Relaxed surfaces of Sc4CaY3Te8 (R-3m)

Miller indices refer to the conventional cell with roughly a = 8.6 Å, c = 21.0 Å. A slab's termination, or an adsorbate's site, needn't be the most stable one. Unless it was free, the lattice is the bulk crystal's, which may come from another functional.

A (01-12) slab (2 Ca, 8 Sc, 16 Te and 6 Y atoms), relaxed in r2SCAN with the first 16 atoms held:
32
Lattice="8.5523 0 0 0 8.5481 0 0 0 24.4911" pbc="T T F"
Te 2.132 2.042 10.682
Te 6.42 2.042 10.682
Y 0 4.266 10.738
Ca 4.276 4.266 10.738
Sc 0 8.54 10.738
Sc 4.276 8.54 10.738
Te 2.132 6.489 10.795
Te 6.42 6.489 10.795
Te 0 8.457 13.696
Te 4.276 8.453 13.702
Y 2.138 2.126 13.761
Y 6.414 2.126 13.761
Te 0 4.348 13.821
Te 4.276 4.344 13.827
Sc 2.138 6.4 13.761
Sc 6.414 6.4 13.761
Te 0 0.075 7.536
Te 0 4.206 7.475
Te 4.276 4.197 7.458
Te 4.276 0.093 7.574
Sc 2.071 2.121 7.925
Sc 6.481 2.121 7.925
Y 2.11 6.434 7.896
Y 6.442 6.434 7.896
Sc 0 4.226 16.567
Sc 4.276 4.218 16.582
Y 4.276 8.535 16.591
Ca 0 8.51 16.722
Te 2.164 6.282 16.915
Te 6.388 6.282 16.915
Te 2.151 2.202 17.005
Te 6.401 2.202 17.005

A (12-32) slab (4 Ca, 16 Sc, 32 Te and 12 Y atoms), relaxed in r2SCAN with the first 32 atoms held:
64
Lattice="12.0918 0 0 6.0549 13.5164 0 0 0 27.5243" pbc="T T F"
Te 3.091 2.626 11.703
Sc 6.049 2.702 11.728
Ca 12.095 2.702 11.728
Te 12.156 9.38 11.695
Y 9.076 9.46 11.728
Sc 15.122 9.46 11.728
Te 9.006 2.778 11.753
Te 5.997 9.54 11.761
Te 5.991 0.082 13.102
Te 9.135 6.676 13.053
Y 6.052 6.756 13.08
Sc 12.098 6.756 13.08
Te 15.061 6.836 13.107
Te 6.113 13.43 13.059
Sc 9.079 13.514 13.08
Y 15.125 13.514 13.08
Te 6.107 3.972 14.399
Y 3.027 4.052 14.432
Sc 9.073 4.052 14.432
Te 15.189 10.735 14.407
Sc 6.055 10.811 14.432
Ca 12.101 10.811 14.432
Te 12.04 4.132 14.466
Te 9.013 10.887 14.458
Te 3.086 1.269 15.758
Sc 6.049 1.349 15.785
Y 12.095 1.349 15.785
Te 9.012 1.429 15.811
Te 12.156 8.023 15.763
Y 9.076 8.107 15.785
Sc 15.122 8.107 15.785
Te 5.997 8.191 15.806
Te 12.165 10.814 7.5
Te 5.976 10.923 7.646
Y 9.142 10.62 8.143
Sc 15.027 10.602 8.203
Te 9.139 7.791 8.892
Te 15.005 7.935 8.946
Ca 6.032 8.141 9.067
Sc 12.048 8.339 9.14
Te 6.093 5.219 10.197
Te 12.031 5.451 10.223
Sc 6.079 11.955 10.428
Y 12.079 12 10.37
Te 15.19 12.277 10.362
Te 9.003 12.423 10.401
Y 3.029 5.421 10.589
Sc 9.034 5.449 10.605
Sc 9.03 12.129 16.913
Y 15.146 12.169 16.928
Te 9.152 5.18 17.121
Te 2.933 5.317 17.159
Ca 6.047 5.463 17.196
Sc 12.071 5.629 17.2
Te 6.102 12.222 17.327
Te 12.044 12.366 17.398
Y 12.079 9.338 18.344
Sc 6.109 9.392 18.284
Te 15.183 9.682 18.572
Te 9.029 9.843 18.648
Sc 15.028 7.029 19.312
Y 9.111 7.018 19.373
Te 12.154 6.732 19.977
Te 5.967 6.953 19.956
